Relaxed surfaces of AgAlZn2Te4 (I-42m)

Miller indices refer to the conventional cell with roughly a = 6.2 Å, c = 12.3 Å. A slab's termination, or an adsorbate's site, needn't be the most stable one. Unless it was free, the lattice is the bulk crystal's, which may come from another functional.

A (110) slab (3 Ag, 3 Al, 12 Te and 6 Zn atoms), relaxed in r2SCAN with the first 8 atoms held:
24
Lattice="7.523 0 0 -2.3512 7.1461 0 0 0 25.5153" pbc="T T F"
Al 0 0 11.611
Te -0.023 2.63 11.611
Ag 2.586 3.573 11.611
Te 2.667 6.347 11.611
Te -1.087 6.231 13.727
Zn 3.761 0 13.816
Zn -1.176 3.573 13.816
Te 3.85 2.658 13.905
Te -0.027 2.877 7.052
Te 2.43 6.272 7.052
Ag 7.153 0.268 7.76
Al 2.192 3.858 7.809
Te 3.881 2.636 9.312
Zn -1.122 3.548 9.351
Zn 1.451 7.103 9.351
Te -1.056 6.209 9.535
Te 0.089 2.675 15.97
Al 2.565 3.588 16.035
Te 2.659 6.226 15.97
Ag -2.104 6.968 16.264
Zn 3.309 0.149 17.634
Zn 6.064 3.956 17.634
Te 3.755 2.727 18.205
Te -1.085 6.23 18.723

A (001) slab (3 Ag, 3 Al, 12 Te and 6 Zn atoms), relaxed in r2SCAN:
24
Lattice="6.2375 0 0 0 6.2375 0 0 0 32.6831" pbc="T T F"
Te 4.386 1.511 8.6
Te 1.851 4.727 8.6
Zn 0 3.119 8.668
Ag 0 0 10.111
Al 3.119 3.119 10.273
Te 1.587 1.614 11.799
Te 4.651 4.624 11.799
Zn 3.119 0 13.276
Zn 0 3.119 13.307
Te 4.733 1.495 14.782
Te 1.504 4.742 14.782
Al 0 0 16.342
Ag 3.119 3.119 16.342
Te 1.504 1.495 17.902
Te 4.733 4.742 17.902
Zn 3.119 0 19.408
Zn 0 3.119 19.376
Te 4.651 1.614 20.884
Te 1.587 4.624 20.884
Al 3.119 3.119 22.411
Ag 0 0 22.572
Zn 0 3.119 24.015
Te 1.851 1.511 24.083
Te 4.386 4.727 24.083

A (102) slab (5 Ag, 5 Al, 20 Te and 10 Zn atoms), relaxed in r2SCAN:
40
Lattice="6.2375 0 0 0 17.4411 0 0 0 23.2591" pbc="T T F"
Te 1.82 8.564 6.838
Te 1.371 4.364 6.993
Te 1.457 17.05 7.119
Te 1.526 12.768 7.344
Ag 2.621 2.052 7.67
Zn 2.766 6.317 7.83
Al 2.747 10.595 8.017
Zn 2.748 15.007 7.981
Ag 0.418 8.521 9.247
Te 4.838 1.977 9.31
Zn 0.182 4.156 9.278
Al 0.096 17.254 9.313
Te 4.799 6.332 9.465
Te 4.845 15.045 9.466
Te 4.74 10.642 9.635
Zn 0.028 12.822 9.551
Zn 3.234 1.986 11.396
Te 1.721 4.163 11.52
Te 1.554 17.319 11.528
Al 3.31 6.287 11.63
Ag 3.089 15.008 11.63
Te 1.721 8.412 11.739
Te 1.554 12.697 11.731
Zn 3.234 10.588 11.863
Te 4.74 1.933 13.624
Zn 0.028 17.194 13.708
Te 4.799 6.242 13.794
Te 4.845 14.971 13.793
Te 4.838 10.598 13.949
Al 0.096 12.762 13.946
Ag 0.418 4.053 14.012
Zn 0.182 8.419 13.981
Al 2.747 1.98 15.242
Zn 2.748 15.008 15.278
Zn 2.766 6.257 15.429
Ag 2.621 10.523 15.589
Te 1.526 17.248 15.915
Te 1.457 12.966 16.14
Te 1.371 8.211 16.266
Te 1.82 4.011 16.421

A (101) slab (6 Ag, 6 Al, 24 Te and 12 Zn atoms), relaxed in r2SCAN:
48
Lattice="6.2375 0 0 0 13.6921 0 0 0 31.0581" pbc="T T F"
Te 1.525 4.905 7.818
Te 4.384 11.36 7.792
Ag 6.152 13.239 8.128
Zn 2.856 3.264 9.141
Te 4.619 7.399 9.194
Zn 5.824 9.677 9.195
Te 1.813 0.782 9.423
Al 0.115 5.525 9.863
Al 3.188 12.266 9.942
Te 4.924 3.394 10.642
Te 1.684 10.192 10.631
Zn 3.18 8.028 11.313
Zn 0.057 1.236 11.41
Te 1.494 6.139 12.03
Te 4.661 12.942 12.026
Ag 3.161 4.022 12.686
Ag 0.042 10.811 12.776
Te 1.55 1.893 13.507
Te 4.63 8.701 13.462
Zn 3.155 13.565 14.144
Zn 0.021 6.716 14.152
Te 4.751 4.649 14.894
Te 1.663 11.501 14.913
Al 0.028 2.601 15.544
Al 3.147 9.412 15.514
Te 4.782 0.512 16.145
Te 1.632 7.365 16.164
Zn 3.14 5.298 16.906
Zn 0.036 12.14 16.914
Te 1.511 3.312 17.596
Te 4.669 10.12 17.551
Ag 3.16 1.203 18.282
Ag 0.042 7.991 18.372
Te 4.613 5.875 19.028
Te 1.542 12.764 19.032
Zn 3.176 10.777 19.648
Zn 0.061 3.986 19.745
Te 4.802 1.822 20.427
Te 1.805 8.619 20.416
Al 0.069 13.439 21.116
Al 3.234 6.489 21.195
Te 4.932 11.231 21.635
Zn 2.705 2.336 21.863
Te 1.5 4.615 21.864
Zn 5.975 8.75 21.917
Ag 3.033 12.466 22.931
Te 4.644 7.109 23.24
Te 1.265 0.653 23.266
